Relaxed structures: Tl(0001) on NbC(001) (rock salt structure)

The metal film is strained to fit the substrate, and the learned potential PET-MAD placed it. DFT then relaxed the substrate's upper half and the film's two nearest planes, with the rest of the film rigid.

The strained film alone (36 Tl atoms), relaxed in r2SCAN+rVV10:
36
Lattice="-6.3291 0 0 -3.1645 -15.8226 0 0 0 28.9663" pbc="T T F"
Tl -4.595 -11.416 15.144
Tl -4.598 -7.909 15.139
Tl -4.597 -4.4 15.142
Tl -4.592 -14.925 15.153
Tl -7.749 -13.189 15.161
Tl -7.745 -9.661 15.171
Tl -1.416 -6.134 15.17
Tl -1.423 -2.614 15.162
Tl -4.594 -0.888 15.151
Tl -6.593 -14.9 17.818
Tl -3.425 -13.148 17.815
Tl -6.594 -11.384 17.82
Tl -3.421 -9.63 17.814
Tl -6.594 -7.872 17.821
Tl -3.421 -6.113 17.813
Tl -6.595 -4.36 17.821
Tl -3.425 -2.595 17.814
Tl -0.266 -0.845 17.819
Tl -4.534 -14.944 20.317
Tl -7.698 -13.186 20.317
Tl -4.534 -11.428 20.317
Tl -7.698 -9.67 20.317
Tl -4.534 -7.912 20.317
Tl -1.369 -6.154 20.317
Tl -4.534 -4.396 20.317
Tl -1.369 -2.638 20.317
Tl -4.534 -0.879 20.317
Tl -6.643 -14.944 23.076
Tl -3.479 -13.186 23.076
Tl -6.643 -11.428 23.076
Tl -3.479 -9.67 23.076
Tl -6.643 -7.912 23.076
Tl -3.479 -6.154 23.076
Tl -6.643 -4.396 23.076
Tl -3.479 -2.638 23.076
Tl -0.314 -0.879 23.076

The substrate's slab alone (40 C and 40 Nb atoms), relaxed in r2SCAN+rVV10:
80
Lattice="-6.3291 0 0 -3.1645 -15.8226 0 0 0 28.9663" pbc="T T F"
C -6.33 -12.659 5.5
C -3.165 -12.659 5.5
C -6.33 -9.495 5.5
C -3.165 -9.495 5.5
C -6.33 -6.33 5.5
C -3.165 -6.33 5.5
C -6.33 -3.166 5.5
C -3.165 -3.166 5.5
C -3.165 -0.001 5.5
C -0.001 -0.001 5.5
Nb -7.912 -14.241 5.676
Nb -4.747 -14.241 5.676
Nb -7.912 -11.076 5.676
Nb -4.747 -11.076 5.676
Nb -4.747 -7.912 5.676
Nb -1.583 -7.912 5.676
Nb -4.747 -4.747 5.676
Nb -1.583 -4.747 5.676
Nb -4.747 -1.583 5.676
Nb -1.583 -1.583 5.676
C -7.911 -14.24 7.774
C -4.747 -14.24 7.774
Nb -6.329 -12.658 7.774
Nb -3.164 -12.658 7.774
C -7.911 -11.076 7.774
C -4.747 -11.076 7.774
Nb -6.329 -9.494 7.774
Nb -3.165 -9.494 7.774
C -4.747 -7.911 7.774
C -1.582 -7.911 7.774
Nb -6.329 -6.329 7.774
Nb -3.165 -6.329 7.774
C -4.747 -4.747 7.774
C -1.582 -4.747 7.774
Nb -6.329 -3.164 7.774
Nb -3.164 -3.164 7.774
C -4.747 -1.582 7.774
C -1.582 -1.582 7.774
Nb -3.165 0 7.774
Nb 0 0 7.774
Nb -7.912 -14.242 9.941
Nb -4.748 -14.242 9.941
Nb -7.912 -11.077 9.941
Nb -4.748 -11.077 9.941
Nb -4.748 -7.913 9.941
Nb -1.583 -7.913 9.941
Nb -4.748 -4.748 9.941
Nb -1.583 -4.748 9.941
Nb -4.748 -1.584 9.941
Nb -1.583 -1.584 9.941
C -6.33 -12.66 10.056
C -3.165 -12.66 10.056
C -6.33 -9.495 10.056
C -3.165 -9.495 10.056
C -6.33 -6.33 10.056
C -3.166 -6.33 10.056
C -6.33 -3.166 10.056
C -3.165 -3.166 10.056
C -3.166 -0.001 10.056
C -0.001 -0.001 10.056
Nb -6.33 -12.659 12.107
Nb -3.166 -12.659 12.107
Nb -6.33 -9.495 12.107
Nb -3.166 -9.495 12.107
Nb -6.33 -6.33 12.107
Nb -3.166 -6.33 12.107
Nb -6.33 -3.166 12.107
Nb -3.166 -3.166 12.107
Nb -3.166 -0.001 12.107
Nb -0.001 -0.001 12.107
C -7.912 -14.242 12.276
C -4.748 -14.242 12.276
C -7.912 -11.077 12.276
C -4.748 -11.077 12.276
C -4.748 -7.913 12.276
C -1.583 -7.913 12.276
C -4.748 -4.748 12.276
C -1.583 -4.748 12.276
C -4.748 -1.584 12.276
C -1.583 -1.584 12.276

The strained film alone (36 Tl atoms), relaxed in r2SCAN+rVV10:
36
Lattice="-6.3291 0 0 -3.1645 -15.8226 0 0 0 28.9663" pbc="T T F"
Tl -4.549 -14.924 14.961
Tl -7.714 -13.166 14.961
Tl -4.549 -11.408 14.961
Tl -7.714 -9.65 14.961
Tl -4.549 -7.891 14.961
Tl -1.385 -6.133 14.961
Tl -4.549 -4.375 14.961
Tl -1.385 -2.617 14.961
Tl -4.549 -0.859 14.961
Tl -6.54 -14.936 17.608
Tl -3.376 -13.178 17.608
Tl -6.54 -11.42 17.608
Tl -3.376 -9.662 17.608
Tl -6.54 -7.904 17.608
Tl -3.376 -6.146 17.608
Tl -6.54 -4.387 17.608
Tl -3.376 -2.629 17.608
Tl -0.211 -0.871 17.608
Tl -4.533 -14.944 20.092
Tl -7.698 -13.186 20.092
Tl -4.533 -11.428 20.092
Tl -7.698 -9.67 20.092
Tl -4.533 -7.912 20.092
Tl -1.369 -6.154 20.092
Tl -4.533 -4.396 20.092
Tl -1.369 -2.638 20.092
Tl -4.533 -0.88 20.092
Tl -6.643 -14.944 22.85
Tl -3.478 -13.186 22.85
Tl -6.643 -11.428 22.85
Tl -3.478 -9.67 22.85
Tl -6.643 -7.912 22.85
Tl -3.478 -6.154 22.85
Tl -6.643 -4.396 22.85
Tl -3.478 -2.638 22.85
Tl -0.314 -0.88 22.85
